Relaxed structures from a DFT study of P on Ge's site at the 30° Shockley partial in Ge (Fd-3m)

They can include metastable forms and reference structures, such as a clean host or a free molecule. Learned potentials proposed many of the starting structures, and made any amorphous part.

The defect in the dipole's cell (Ge575P, charge -1), relaxed in r2SCAN:
576
Lattice="21.4749 -19.7064 0.976 20.3655 19.7064 -0.8394 0 0 16.0607" pbc="T T T"
Ge 12.502 6.94 -0.279
Ge 12.515 9.423 -0.331
Ge 28.772 10.251 -0.281
Ge 17.223 6.147 -0.155
Ge 26.491 6.966 -0.192
Ge 26.472 9.415 -0.199
Ge 14.852 10.244 -0.208
Ge 14.88 12.717 -0.187
Ge 21.941 2.861 -0.051
Ge 17.278 3.688 -0.085
Ge 24.243 3.688 -0.081
Ge 24.186 6.142 -0.136
Ge 19.544 6.961 -0.128
Ge 19.526 9.419 -0.141
Ge 21.845 10.236 -0.14
Ge 21.855 12.694 -0.11
Ge 17.221 13.523 -0.117
Ge 24.17 13.514 -0.141
Ge 24.207 15.971 -0.072
Ge 17.285 15.984 -0.034
Ge 19.622 16.811 -0.014
Ge 19.746 -0.416 0.088
Ge 15.2 0.406 0.081
Ge 22.045 0.406 0.063
Ge 12.935 -0.43 0.166
Ge 12.971 -2.9 0.292
Ge 26.894 -2.864 0.255
Ge 29.333 -6.946 0.422
Ge 10.748 -6.301 0.46
Ge 31.668 -6.09 0.535
Ge 10.742 -3.894 0.461
Ge 31.687 -3.593 0.471
Ge 8.413 -7.024 0.583
Ge 6.143 -2.897 0.703
Ge 34.051 -2.836 0.904
Ge 6.2 -0.413 0.875
Ge 3.943 0.426 0.974
Ge 41.277 -0.423 1.102
Ge 38.986 0.42 1.163
Ge 4.229 2.884 1.19
Ge 6.596 3.685 1.271
Ge 34.261 -0.388 1.363
Ge 6.646 6.152 1.363
Ge 34.56 3.779 1.498
Ge 34.586 6.216 1.539
Ge 8.994 6.94 1.581
Ge 11.347 10.269 1.649
Ge 32.263 2.991 1.721
Ge 29.963 6.997 1.661
Ge 29.949 9.44 1.688
Ge 9.598 -0.652 1.798
Ge 11.435 2.809 1.759
Ge 13.753 3.67 1.844
Ge 13.71 6.136 1.755
Ge 27.666 6.158 1.799
Ge 16.037 6.963 1.836
Ge 16.029 9.429 1.814
Ge 25.314 10.228 1.82
Ge 25.315 12.677 1.845
Ge 18.458 2.865 1.945
Ge 25.417 2.866 1.922
Ge 20.77 3.683 1.948
Ge 27.707 3.706 1.857
Ge 20.712 6.139 1.888
Ge 23.024 6.957 1.874
Ge 23.002 9.411 1.863
Ge 18.358 10.241 1.864
Ge 18.376 12.702 1.893
Ge 20.702 13.52 1.908
Ge 30.094 -0.395 2.01
Ge 25.559 0.411 2.01
Ge 20.755 15.979 1.985
Ge 23.077 16.807 1.961
Ge 16.288 -0.419 2.141
Ge 23.257 -0.418 2.056
Ge 11.748 0.384 2.147
Ge 18.589 0.41 2.096
Ge 18.762 -16.816 2.187
Ge 21.085 -15.987 2.163
Ge 21.137 -13.528 2.24
Ge 21.069 -3.689 2.203
Ge 16.421 -2.875 2.227
Ge 23.381 -2.871 2.206
Ge 16.528 -12.683 2.303
Ge 23.464 -12.709 2.257
Ge 16.528 -10.234 2.328
Ge 23.481 -10.247 2.287
Ge 18.839 -9.417 2.286
Ge 25.81 -9.433 2.338
Ge 18.815 -6.963 2.276
Ge 25.8 -6.969 2.316
Ge 14.174 -6.165 2.347
Ge 21.128 -6.145 2.263
Ge 14.129 -3.711 2.296
Ge 28.087 -3.68 2.307
Ge 28.129 -6.145 2.401
Ge 9.583 -3.009 2.436
Ge 30.404 -2.82 2.397
Ge 32.241 0.638 2.366
Ge 30.493 -10.28 2.509
Ge 11.898 -9.46 2.453
Ge 11.884 -7.021 2.478
Ge 32.847 -6.951 2.577
Ge 7.257 -6.22 2.611
Ge 7.279 -3.781 2.656
Ge 35.195 -6.162 2.792
Ge 7.57 0.375 2.799
Ge 35.252 -3.696 2.888
Ge 37.615 -2.894 2.964
Ge 2.823 -0.427 2.973
Ge 0.535 0.417 3.032
Ge 37.894 -0.436 3.175
Ge 35.641 0.407 3.276
Ge 7.798 2.825 3.258
Ge 35.701 2.89 3.445
Ge 10.174 6.077 3.624
Ge 33.43 7.018 3.565
Ge 10.168 3.582 3.693
Ge 31.095 3.887 3.688
Ge 31.095 6.292 3.687
Ge 12.508 6.938 3.735
Ge 12.516 9.422 3.685
Ge 28.792 10.228 3.73
Ge 26.505 6.97 3.818
Ge 26.479 9.419 3.814
Ge 14.852 10.243 3.813
Ge 14.878 12.715 3.838
Ge 14.95 2.855 3.895
Ge 28.868 2.891 3.856
Ge 17.271 3.682 3.933
Ge 24.253 3.685 3.93
Ge 17.216 6.143 3.862
Ge 24.2 6.14 3.876
Ge 19.539 6.959 3.888
Ge 19.525 9.419 3.873
Ge 21.845 10.237 3.874
Ge 21.861 12.696 3.902
Ge 17.217 13.521 3.907
Ge 24.179 13.515 3.871
Ge 24.227 15.974 3.937
Ge 28.902 0.423 3.987
Ge 21.951 2.863 3.962
Ge 17.276 15.982 3.995
Ge 19.611 16.809 4.011
Ge 19.799 -0.413 4.09
Ge 26.64 -0.416 4.073
Ge 15.074 0.403 4.13
Ge 22.099 0.409 4.066
Ge 22.216 -16.819 4.162
Ge 17.635 -15.976 4.22
Ge 24.555 -15.991 4.184
Ge 17.595 -3.693 4.232
Ge 24.559 -3.696 4.237
Ge 19.898 -2.868 4.201
Ge 12.767 -0.457 4.243
Ge 17.674 -13.52 4.289
Ge 24.617 -13.53 4.267
Ge 19.988 -12.7 4.258
Ge 26.957 -12.717 4.336
Ge 19.995 -10.242 4.29
Ge 15.37 -9.419 4.347
Ge 22.314 -9.426 4.292
Ge 15.348 -6.97 4.342
Ge 22.294 -6.968 4.28
Ge 24.615 -6.154 4.308
Ge 17.653 -6.147 4.286
Ge 12.972 -2.903 4.315
Ge 26.873 -2.864 4.275
Ge 13.07 -10.259 4.429
Ge 26.985 -10.248 4.359
Ge 29.336 -6.95 4.434
Ge 29.324 -9.433 4.488
Ge 10.701 -6.173 4.484
Ge 31.674 -6.094 4.543
Ge 10.684 -3.71 4.493
Ge 31.692 -3.601 4.467
Ge 8.411 -7.029 4.598
Ge 6.186 -2.928 4.709
Ge 6.394 -0.461 4.821
Ge 34.078 -2.858 4.892
Ge 4.09 0.406 4.938
Ge 32.312 0.633 4.926
Ge 41.226 -0.426 5.172
Ge 38.941 0.418 5.246
Ge 4.251 2.875 5.194
Ge 34.45 -0.425 5.254
Ge 6.611 3.676 5.266
Ge 6.655 6.147 5.367
Ge 34.585 3.783 5.471
Ge 34.595 6.219 5.544
Ge 32.295 2.986 5.589
Ge 9 6.938 5.591
Ge 29.954 7.015 5.736
Ge 29.947 9.452 5.738
Ge 11.345 10.271 5.663
Ge 11.404 2.791 5.788
Ge 13.7 6.123 5.775
Ge 27.661 6.161 5.823
Ge 16.027 9.421 5.831
Ge 25.313 10.226 5.834
Ge 30.262 -0.373 5.908
Ge 25.412 2.869 5.948
Ge 13.735 3.652 5.865
Ge 27.702 3.709 5.86
Ge 20.715 6.139 5.899
Ge 16.03 6.954 5.854
Ge 23.027 6.956 5.883
Ge 23.002 9.41 5.875
Ge 18.358 10.234 5.879
Ge 18.382 12.695 5.907
Ge 25.31 12.674 5.865
Ge 20.708 13.518 5.921
Ge 18.464 2.865 5.956
Ge 20.774 3.684 5.959
Ge 20.766 15.977 5.995
Ge 23.09 16.808 5.968
Ge 16.326 -0.42 6.105
Ge 23.23 -0.418 6.11
Ge 18.617 0.412 6.077
Ge 25.521 0.414 6.082
Ge 18.753 -16.816 6.21
Ge 21.077 -15.984 6.186
Ge 21.064 -3.69 6.222
Ge 16.427 -2.875 6.233
Ge 23.374 -2.872 6.225
Ge 21.134 -13.525 6.259
Ge 16.534 -12.679 6.31
Ge 23.459 -12.703 6.275
Ge 16.529 -10.23 6.343
Ge 23.481 -10.242 6.303
Ge 18.84 -9.416 6.303
Ge 18.813 -6.962 6.296
Ge 25.806 -6.962 6.33
Ge 21.125 -6.146 6.282
Ge 14.136 -3.713 6.317
Ge 28.102 -3.664 6.315
Ge 11.577 0.359 6.27
Ge 11.898 -9.46 6.441
Ge 25.811 -9.428 6.354
Ge 11.889 -7.024 6.442
Ge 14.181 -6.166 6.356
Ge 28.138 -6.135 6.409
Ge 30.432 -2.803 6.392
Ge 30.494 -10.282 6.523
Ge 32.839 -6.949 6.595
Ge 7.251 -6.229 6.631
Ge 9.55 -2.999 6.584
Ge 7.257 -3.791 6.704
Ge 35.183 -6.157 6.816
Ge 35.232 -3.687 6.915
Ge 2.894 -0.425 6.935
Ge 7.386 0.412 6.924
Ge 37.589 -2.886 6.988
Ge 0.607 0.417 7.01
Ge 37.743 -0.417 7.241
Ge 9.527 -0.647 7.259
Ge 35.442 0.458 7.35
Ge 7.761 2.846 7.292
Ge 35.658 2.921 7.464
Ge 10.165 6.082 7.644
Ge 33.435 7.019 7.574
Ge 10.15 3.589 7.715
Ge 31.152 3.697 7.676
Ge 31.147 6.162 7.695
Ge 12.514 9.423 7.699
Ge 12.502 6.939 7.751
Ge 26.492 6.967 7.835
Ge 26.472 9.415 7.831
Ge 14.852 10.241 7.828
Ge 28.774 10.248 7.751
Ge 29.083 0.455 7.937
Ge 14.966 2.854 7.906
Ge 28.864 2.898 7.863
Ge 17.279 3.688 7.945
Ge 24.242 3.689 7.947
Ge 17.223 6.146 7.875
Ge 24.187 6.142 7.894
Ge 19.545 6.96 7.902
Ge 19.527 9.419 7.889
Ge 21.846 10.235 7.89
Ge 14.881 12.714 7.851
Ge 21.856 12.693 7.92
Ge 17.222 13.52 7.916
Ge 24.171 13.513 7.889
Ge 21.941 2.862 7.979
Ge 17.284 15.982 7.998
Ge 24.209 15.97 7.958
Ge 19.623 16.809 8.019
Ge 19.749 -0.415 8.12
Ge 26.775 -0.414 8.059
Ge 15.2 0.406 8.111
Ge 22.049 0.407 8.095
Ge 22.233 -16.818 8.169
Ge 17.616 -15.979 8.239
Ge 24.57 -15.992 8.188
Ge 17.586 -3.691 8.25
Ge 24.564 -3.689 8.249
Ge 19.888 -2.869 8.219
Ge 12.935 -0.43 8.195
Ge 17.663 -13.52 8.305
Ge 24.625 -13.53 8.275
Ge 19.982 -12.701 8.276
Ge 26.965 -12.724 8.346
Ge 19.995 -10.243 8.305
Ge 22.315 -9.425 8.309
Ge 22.299 -6.965 8.294
Ge 17.641 -6.146 8.303
Ge 24.621 -6.149 8.321
Ge 12.971 -2.9 8.323
Ge 26.887 -2.867 8.284
Ge 26.987 -10.252 8.372
Ge 13.053 -10.241 8.444
Ge 15.364 -9.425 8.363
Ge 15.336 -6.975 8.36
Ge 29.33 -6.949 8.449
Ge 29.323 -9.434 8.501
Ge 10.749 -6.301 8.49
Ge 10.742 -3.895 8.491
Ge 31.668 -3.594 8.486
Ge 8.414 -7.027 8.615
Ge 31.664 -6.09 8.562
Ge 6.144 -2.898 8.733
Ge 34.039 -2.844 8.923
Ge 6.2 -0.414 8.906
Ge 3.943 0.426 9.005
Ge 41.286 -0.425 9.146
Ge 38.999 0.419 9.208
Ge 4.229 2.884 9.221
Ge 6.597 3.686 9.301
Ge 34.282 -0.396 9.379
Ge 6.646 6.153 9.394
Ge 34.57 3.782 9.515
Ge 34.588 6.219 9.563
Ge 8.995 6.94 9.611
Ge 32.267 3.015 9.741
Ge 29.961 7.003 9.701
Ge 29.948 9.444 9.727
Ge 11.346 10.269 9.679
Ge 9.598 -0.652 9.827
Ge 11.435 2.809 9.788
Ge 13.71 6.136 9.785
Ge 27.664 6.164 9.83
Ge 16.03 9.426 9.846
Ge 25.314 10.229 9.85
Ge 13.753 3.67 9.874
Ge 27.7 3.714 9.874
Ge 20.711 6.138 9.918
Ge 16.038 6.961 9.867
Ge 23.024 6.957 9.904
Ge 23.003 9.411 9.893
Ge 18.359 10.239 9.894
Ge 18.378 12.701 9.925
Ge 25.316 12.677 9.875
Ge 20.704 13.519 9.939
Ge 30.083 -0.405 10.046
Ge 25.562 0.414 10.046
Ge 18.458 2.864 9.975
Ge 25.414 2.869 9.953
Ge 20.77 3.682 9.977
Ge 20.757 15.977 10.016
Ge 23.078 16.807 9.991
Ge 23.259 -0.417 10.091
Ge 18.587 0.41 10.126
Ge 18.767 -16.816 10.213
Ge 21.088 -15.986 10.193
Ge 21.068 -3.688 10.234
Ge 23.379 -2.871 10.237
Ge 16.287 -0.419 10.171
Ge 11.748 0.384 10.176
Ge 21.138 -13.527 10.27
Ge 16.53 -12.681 10.331
Ge 23.464 -12.709 10.287
Ge 23.48 -10.247 10.318
Ge 18.839 -9.416 10.317
Ge 18.815 -6.962 10.306
Ge 25.798 -6.969 10.346
Ge 21.128 -6.144 10.294
Ge 14.129 -3.711 10.327
Ge 28.079 -3.683 10.335
Ge 16.421 -2.875 10.257
Ge 16.528 -10.233 10.358
Ge 25.809 -9.433 10.368
Ge 14.174 -6.164 10.378
Ge 28.127 -6.148 10.43
Ge 30.398 -2.83 10.424
Ge 32.239 0.646 10.358
Ge 30.492 -10.279 10.54
Ge 11.898 -9.458 10.484
Ge 11.883 -7.02 10.51
Ge 9.583 -3.009 10.466
Ge 32.844 -6.951 10.605
Ge 7.258 -6.22 10.642
Ge 7.28 -3.781 10.687
Ge 35.189 -6.154 10.826
Ge 7.571 0.375 10.829
Ge 35.238 -3.682 10.92
Ge 37.608 -2.895 10.994
Ge 2.828 -0.427 11.007
Ge 0.543 0.417 11.069
Ge 37.885 -0.439 11.216
Ge 35.629 0.42 11.299
Ge 7.798 2.825 11.289
Ge 35.712 2.898 11.46
Ge 33.433 7.016 11.592
Ge 10.168 3.582 11.723
Ge 31.088 3.876 11.705
Ge 10.173 6.078 11.655
Ge 31.1 6.289 11.726
Ge 12.515 9.423 11.715
Ge 12.508 6.938 11.765
Ge 26.502 6.972 11.849
Ge 26.478 9.421 11.845
Ge 14.851 10.244 11.842
Ge 28.79 10.234 11.764
Ge 14.949 2.855 11.925
Ge 28.851 2.908 11.881
Ge 17.216 6.141 11.892
Ge 24.197 6.142 11.907
Ge 19.539 6.958 11.918
Ge 19.525 9.418 11.903
Ge 21.845 10.236 11.905
Ge 14.875 12.717 11.868
Ge 21.862 12.695 11.933
Ge 17.216 13.521 11.937
Ge 24.18 13.515 11.901
Ge 28.905 0.447 12.004
Ge 21.949 2.863 11.993
Ge 17.271 3.681 11.963
Ge 24.25 3.687 11.961
Ge 17.272 15.982 12.024
Ge 24.228 15.973 11.968
Ge 19.609 16.808 12.04
Ge 19.796 -0.413 12.121
Ge 26.645 -0.417 12.112
Ge 22.095 0.409 12.096
Ge 22.217 -16.819 12.193
Ge 17.648 -15.974 12.246
Ge 24.556 -15.99 12.215
Ge 19.896 -2.868 12.232
Ge 15.073 0.403 12.16
Ge 17.674 -13.519 12.318
Ge 24.617 -13.529 12.298
Ge 19.989 -12.699 12.289
Ge 19.995 -10.241 12.32
Ge 22.315 -9.425 12.323
Ge 22.295 -6.966 12.31
Ge 24.617 -6.152 12.339
Ge 17.652 -6.148 12.316
Ge 17.594 -3.694 12.263
Ge 24.557 -3.694 12.268
Ge 12.972 -2.903 12.345
Ge 26.873 -2.864 12.304
Ge 12.765 -0.456 12.273
Ge 26.956 -12.717 12.367
Ge 26.984 -10.247 12.389
Ge 15.369 -9.421 12.377
Ge 15.347 -6.971 12.373
Ge 13.07 -10.26 12.46
Ge 29.322 -9.434 12.52
Ge 29.333 -6.952 12.464
Ge 10.701 -6.172 12.515
Ge 10.684 -3.709 12.524
Ge 31.677 -3.616 12.492
Ge 8.41 -7.025 12.631
Ge 31.671 -6.105 12.575
Ge 6.187 -2.927 12.739
Ge 34.043 -2.841 12.921
Ge 6.398 -0.461 12.852
P 32.301 0.663 12.895
Ge 4.095 0.407 12.97
Ge 41.225 -0.426 13.203
Ge 4.252 2.876 13.225
Ge 34.39 -0.38 13.27
Ge 38.938 0.419 13.278
Ge 6.611 3.677 13.297
Ge 6.656 6.148 13.398
Ge 34.603 3.759 13.497
Ge 32.301 2.959 13.595
Ge 34.583 6.205 13.574
Ge 9.001 6.939 13.622
Ge 11.346 10.271 13.695
Ge 11.402 2.792 13.819
Ge 13.699 6.124 13.805
Ge 29.952 7.014 13.768
Ge 29.946 9.453 13.768
Ge 30.281 -0.348 13.912
Ge 13.735 3.652 13.895
Ge 27.697 3.713 13.896
Ge 20.714 6.139 13.931
Ge 27.658 6.164 13.853
Ge 16.03 6.954 13.884
Ge 23.026 6.956 13.915
Ge 16.027 9.42 13.859
Ge 23.001 9.41 13.906
Ge 18.358 10.234 13.909
Ge 25.312 10.226 13.866
Ge 18.382 12.695 13.936
Ge 25.31 12.674 13.897
Ge 18.463 2.865 13.987
Ge 25.409 2.87 13.978
Ge 20.773 3.684 13.99
Ge 20.708 13.518 13.95
Ge 20.765 15.977 14.024
Ge 23.089 16.808 13.997
Ge 16.324 -0.42 14.135
Ge 23.226 -0.419 14.138
Ge 18.614 0.411 14.107
Ge 25.517 0.415 14.112
Ge 18.754 -16.816 14.242
Ge 21.079 -15.984 14.217
Ge 21.134 -13.524 14.29
Ge 16.528 -12.691 14.341
Ge 23.46 -12.701 14.306
Ge 23.484 -10.239 14.333
Ge 18.837 -9.421 14.334
Ge 18.811 -6.965 14.326
Ge 21.124 -6.148 14.312
Ge 14.136 -3.714 14.348
Ge 21.063 -3.691 14.253
Ge 28.114 -3.642 14.341
Ge 16.426 -2.876 14.264
Ge 23.374 -2.873 14.257
Ge 11.578 0.36 14.301
Ge 16.524 -10.239 14.373
Ge 25.815 -9.422 14.386
Ge 25.814 -6.953 14.36
Ge 14.18 -6.167 14.386
Ge 28.149 -6.122 14.442
Ge 30.465 -2.791 14.433
Ge 11.898 -9.461 14.472
Ge 11.888 -7.025 14.473
Ge 30.494 -10.281 14.554
Ge 32.839 -6.95 14.628
Ge 9.549 -2.998 14.615
Ge 7.249 -6.226 14.663
Ge 7.256 -3.789 14.735
Ge 35.18 -6.145 14.84
Ge 35.225 -3.668 14.943
Ge 37.586 -2.884 15.016
Ge 2.896 -0.425 14.963
Ge 0.61 0.418 15.037
Ge 7.387 0.412 14.955
Ge 9.528 -0.646 15.291
Ge 37.711 -0.414 15.253
Ge 7.761 2.846 15.323
Ge 35.4 0.471 15.394
Ge 35.658 2.926 15.512
Ge 33.435 7.012 15.608
Ge 10.149 3.59 15.747
Ge 31.158 3.668 15.718
Ge 10.165 6.083 15.675
Ge 31.151 6.144 15.71
Ge 14.965 2.855 15.936
Ge 28.86 2.897 15.896
Ge 29.087 0.459 15.977
Ge 26.775 -0.414 16.078
Ge 22.233 -16.818 16.2
Ge 24.569 -15.991 16.219
Ge 19.888 -2.871 16.25
Ge 17.618 -15.978 16.271
Ge 17.662 -13.521 16.338
Ge 24.625 -13.53 16.305
Ge 19.981 -12.701 16.306
Ge 19.996 -10.243 16.336
Ge 22.316 -9.424 16.338
Ge 22.301 -6.964 16.324
Ge 17.64 -6.148 16.333
Ge 17.585 -3.693 16.28
Ge 24.569 -3.687 16.279
Ge 26.965 -12.723 16.376
Ge 26.988 -10.251 16.402
Ge 15.363 -9.429 16.393
Ge 15.335 -6.978 16.39
Ge 24.625 -6.147 16.351
Ge 13.052 -10.246 16.474
Ge 29.324 -9.432 16.533
